Relaxed surfaces of Ca2Mg4P3Cl3 (P-3)

Miller indices refer to the conventional cell with roughly a = 7.2 Å, c = 13.3 Å. A slab's termination, or an adsorbate's site, needn't be the most stable one. Unless it was free, the lattice is the bulk crystal's, which may come from another functional.

A (0001) slab (4 Ca, 6 Cl, 8 Mg and 6 P atoms), relaxed in r2SCAN:
24
Lattice="7.1741 0 0 -3.587 6.2129 0 0 0 24.4652" pbc="T T F"
Cl 4.663 0.199 7.502
Cl 1.428 2.075 7.502
Cl 4.671 3.939 7.502
Ca 0 0 8.698
Ca 0 4.142 8.697
Mg 3.587 2.071 8.946
P 2.401 0.032 10.5
P 5.946 2.063 10.5
P 2.414 4.118 10.5
Mg 1.171 2.081 11.298
Mg -2.37 4.158 11.298
Mg 1.199 6.187 11.298
Mg 2.388 0.026 13.167
Mg 5.957 2.055 13.167
Mg 2.416 4.132 13.167
P 1.173 2.095 13.965
P -2.359 4.15 13.965
P 1.186 6.181 13.965
Mg 0 4.142 15.519
Ca 0 0 15.767
Ca 3.587 2.071 15.769
Cl -1.083 2.274 16.963
Cl 2.159 4.138 16.963
Cl -1.076 6.014 16.963
